Relaxed crystal structures

GaPHCl (P-3m1), relaxed in r2SCAN+rVV10:
{"group": "P-3m1", "cell": {"a": 3.902, "c": 12.479}, "sites": [["H", "2d", "1/3", "2/3", 0.0441], ["P", "2d", "1/3", "2/3", 0.1575], ["Ga", "2d", "2/3", "1/3", 0.2167], ["Cl", "2d", "2/3", "1/3", 0.3869]]}

Ga2P2HCl (Pmn21), relaxed in r2SCAN+rVV10:
{"group": "Pmn2_1", "cell": {"a": 3.867, "b": 11.241, "c": 5.439}, "sites": [["Ga", "2a", 0, 0.0852, 0.0061], ["P", "2a", 0, 0.9149, 0.754], ["Ga", "2a", 0, 0.7425, 0], ["P", "2a", 0, 0.2519, 0.7439], ["Cl", "2a", 0, 0.5886, 0.7551], ["H", "2a", 0, 0.3542, 0.8942]]}

Ga7P7H3Cl3 (C2/m), relaxed in r2SCAN+rVV10:
{"group": "C2/m", "cell": {"a": 16.763, "b": 3.866, "c": 25.102, "beta": 101.44}, "sites": [["Ga", "4i", 0.4759, 0, 0.0907], ["Ga", "4i", 0.1764, 0, 0.1425], ["Ga", "4i", 0.8772, 0, 0.1923], ["Ga", "4i", 0.5756, 0, 0.2438], ["Ga", "4i", 0.2759, 0, 0.2933], ["Ga", "4i", 0.9747, 0, 0.3444], ["Ga", "4i", 0.6733, 0, 0.3964], ["P", "4i", 0.0511, 0, 0.0803], ["P", "4i", 0.7505, 0, 0.1306], ["P", "4i", 0.4513, 0, 0.1788], ["P", "4i", 0.1503, 0, 0.2302], ["P", "4i", 0.85, 0, 0.2798], ["P", "4i", 0.5492, 0, 0.3316], ["P", "4i", 0.2444, 0, 0.38], ["Cl", "4i", 0.6438, 0, 0.4759], ["Cl", "4i", 0.9428, 0, 0.4237], ["Cl", "4i", 0.3604, 0, 0.0301], ["H", "4i", 0.3202, 0, 0.4163], ["H", "4i", 0.071, 0, 0.0283], ["H", "4i", 0.7641, 0, 0.0769]]}

Ga2AlP3HCl (C2/m), relaxed in r2SCAN+rVV10:
{"group": "C2/m", "cell": {"a": 16.765, "b": 3.867, "c": 31.225, "beta": 107.69}, "sites": [["Al", "4i", 0.4849, 0, 0.0749], ["Ga", "4i", 0.1971, 0, 0.12], ["Ga", "4i", 0.9077, 0, 0.1615], ["Ga", "4i", 0.6135, 0, 0.2029], ["Ga", "4i", 0.3226, 0, 0.2451], ["Ga", "4i", 0.03, 0, 0.2873], ["Ga", "4i", 0.7377, 0, 0.3275], ["Al", "4i", 0.4466, 0, 0.372], ["Al", "4i", 0.1535, 0, 0.4148], ["P", "4i", 0.0615, 0, 0.068], ["P", "4i", 0.7698, 0, 0.1106], ["P", "4i", 0.4783, 0, 0.1489], ["P", "4i", 0.1865, 0, 0.1924], ["P", "4i", 0.8947, 0, 0.2337], ["P", "4i", 0.6016, 0, 0.2753], ["P", "4i", 0.311, 0, 0.3176], ["P", "4i", 0.0187, 0, 0.36], ["P", "4i", 0.7215, 0, 0.3994], ["Cl", "4i", 0.1411, 0, 0.4798], ["Cl", "4i", 0.4316, 0, 0.4368], ["Cl", "4i", 0.3635, 0, 0.0254], ["H", "4i", 0.8044, 0, 0.4286], ["H", "4i", 0.0744, 0, 0.0254], ["H", "4i", 0.7742, 0, 0.0661]]}

Ga2P2HCl (P21/m), relaxed in r2SCAN+rVV10:
{"group": "P2_1/m", "cell": {"a": 11.563, "b": 3.87, "c": 21.762, "beta": 99.45}, "sites": [["Ga", "2e", 0.3294, 0.75, 0.0911], ["Ga", "2e", 0.6265, 0.25, 0.1319], ["Ga", "2e", 0.918, 0.75, 0.1772], ["Ga", "2e", 0.2084, 0.25, 0.219], ["Ga", "2e", 0.4995, 0.75, 0.2574], ["Ga", "2e", 0.791, 0.25, 0.3014], ["Ga", "2e", 0.0818, 0.75, 0.3461], ["Ga", "2e", 0.3713, 0.25, 0.3863], ["P", "2e", 0.4356, 0.25, 0.0723], ["P", "2e", 0.7314, 0.75, 0.1133], ["P", "2e", 0.0203, 0.25, 0.1563], ["P", "2e", 0.3102, 0.75, 0.1953], ["P", "2e", 0.6034, 0.25, 0.2359], ["P", "2e", 0.8947, 0.75, 0.2809], ["P", "2e", 0.1845, 0.25, 0.3228], ["P", "2e", 0.4693, 0.75, 0.3608], ["Cl", "2e", 0.3485, 0.25, 0.4821], ["Cl", "2e", 0.0544, 0.75, 0.4406], ["Cl", "2e", 0.7565, 0.25, 0.3957], ["Cl", "2e", 0.1613, 0.75, 0.0264], ["H", "2e", 0.5829, 0.75, 0.3962], ["H", "2e", 0.4442, 0.25, 0.0082], ["H", "2e", 0.7517, 0.75, 0.0511], ["H", "2e", 0.0324, 0.25, 0.0927]]}

AlPH4Cl4 (Pnma), relaxed in r2SCAN+rVV10:
{"group": "Pnma", "cell": {"a": 11.917, "b": 6.905, "c": 9.142}, "sites": [["P", "4c", 0.173, 0.25, 0.2053], ["Al", "4c", 0.0793, 0.25, 0.6939], ["Cl", "4c", 0.9324, 0.25, 0.5578], ["Cl", "4c", 0.2325, 0.25, 0.5699], ["Cl", "8d", 0.0788, 0.0019, 0.8343], ["H", "4c", 0.124, 0.25, 0.0662], ["H", "4c", 0.2898, 0.25, 0.1921], ["H", "8d", 0.1396, 0.0845, 0.2818]]}

Ga8P8H3Cl3 (C2/m), relaxed in r2SCAN+rVV10:
{"group": "C2/m", "cell": {"a": 16.758, "b": 3.864, "c": 27.128, "beta": 92.52}, "sites": [["Ga", "4i", 0.5573, 0, 0.0822], ["Ga", "4i", 0.8752, 0, 0.1293], ["Ga", "4i", 0.1926, 0, 0.1751], ["Ga", "4i", 0.5124, 0, 0.2207], ["Ga", "4i", 0.8314, 0, 0.2675], ["Ga", "4i", 0.1495, 0, 0.3122], ["Ga", "4i", 0.4688, 0, 0.3588], ["Ga", "4i", 0.7891, 0, 0.4062], ["P", "4i", 0.9782, 0, 0.073], ["P", "4i", 0.2967, 0, 0.1188], ["P", "4i", 0.6138, 0, 0.1623], ["P", "4i", 0.9327, 0, 0.209], ["P", "4i", 0.2518, 0, 0.2545], ["P", "4i", 0.5704, 0, 0.3003], ["P", "4i", 0.8894, 0, 0.3472], ["P", "4i", 0.2121, 0, 0.391], ["Cl", "4i", 0.8473, 0, 0.4784], ["Cl", "4i", 0.5292, 0, 0.4308], ["Cl", "4i", 0.6506, 0, 0.027], ["H", "4i", 0.149, 0, 0.4237], ["H", "4i", 0.9396, 0, 0.0258], ["H", "4i", 0.2629, 0, 0.0702]]}

GaPHF (P-3m1), relaxed in r2SCAN+rVV10:
{"group": "P-3m1", "cell": {"a": 3.948, "c": 10.205}, "sites": [["H", "2d", "1/3", "2/3", 0.0554], ["P", "2d", "1/3", "2/3", 0.1941], ["Ga", "2d", "2/3", "1/3", 0.2598], ["F", "2d", "2/3", "1/3", 0.4296]]}

Ga2P2HF (Pmn21), relaxed in r2SCAN+rVV10:
{"group": "Pmn2_1", "cell": {"a": 3.865, "b": 10.36, "c": 5.307}, "sites": [["Ga", "2a", 0, 0.0946, 0.006], ["P", "2a", 0, 0.9074, 0.7577], ["Ga", "2a", 0, 0.7185, 0.0033], ["P", "2a", 0, 0.2808, 0.7511], ["F", "2a", 0, 0.5927, 0.7716], ["H", "2a", 0, 0.3879, 0.9149]]}

Ga7P7H3Cl3 (Cm), relaxed in r2SCAN+rVV10:
{"group": "Cm", "cell": {"a": 16.781, "b": 3.864, "c": 12.402, "beta": 101.84}, "sites": [["Ga", "2a", 0.4766, 0, 0.1833], ["Ga", "2a", 0.1773, 0, 0.2869], ["Ga", "2a", 0.8802, 0, 0.3906], ["Ga", "2a", 0.5786, 0, 0.4944], ["Ga", "2a", 0.2791, 0, 0.5939], ["Ga", "2a", 0.978, 0, 0.6979], ["Ga", "2a", 0.6773, 0, 0.8016], ["P", "2a", 0.0513, 0, 0.1622], ["P", "2a", 0.7527, 0, 0.2678], ["P", "2a", 0.4544, 0, 0.3646], ["P", "2a", 0.1531, 0, 0.4671], ["P", "2a", 0.8535, 0, 0.5689], ["P", "2a", 0.5527, 0, 0.6738], ["P", "2a", 0.2486, 0, 0.7708], ["Cl", "2a", 0.6558, 0, 0.9696], ["Cl", "2a", 0.9482, 0, 0.8615], ["Cl", "2a", 0.3575, 0, 0.0724], ["H", "2a", 0.3236, 0, 0.8472], ["H", "2a", 0.0671, 0, 0.0548], ["H", "2a", 0.7671, 0, 0.1596]]}

Ga7P7H3Cl3 (Pmn21), relaxed in r2SCAN+rVV10:
{"group": "Pmn2_1", "cell": {"a": 3.863, "b": 37.549, "c": 5.438}, "sites": [["Ga", "2a", 0, 0.0255, 0.0048], ["P", "2a", 0, 0.9744, 0.7542], ["Ga", "2a", 0, 0.9234, 0.0062], ["P", "2a", 0, 0.0767, 0.7542], ["Ga", "2a", 0, 0.1283, 0.0001], ["P", "2a", 0, 0.8734, 0.7441], ["Cl", "2a", 0, 0.1744, 0.755], ["H", "2a", 0, 0.8428, 0.8949], ["Cl", "2a", 0, 0.7728, 0.7551], ["H", "2a", 0, 0.2443, 0.8946], ["Ga", "2a", 0, 0.7268, 0], ["P", "2a", 0, 0.2749, 0.7441], ["Ga", "2a", 0, 0.3249, 0.006], ["P", "2a", 0, 0.6751, 0.7541], ["Ga", "2a", 0, 0.6241, 0.006], ["P", "2a", 0, 0.3759, 0.7541], ["Ga", "2a", 0, 0.4275, 0], ["P", "2a", 0, 0.5742, 0.7441], ["Cl", "2a", 0, 0.4736, 0.7551], ["H", "2a", 0, 0.5436, 0.8946]]}
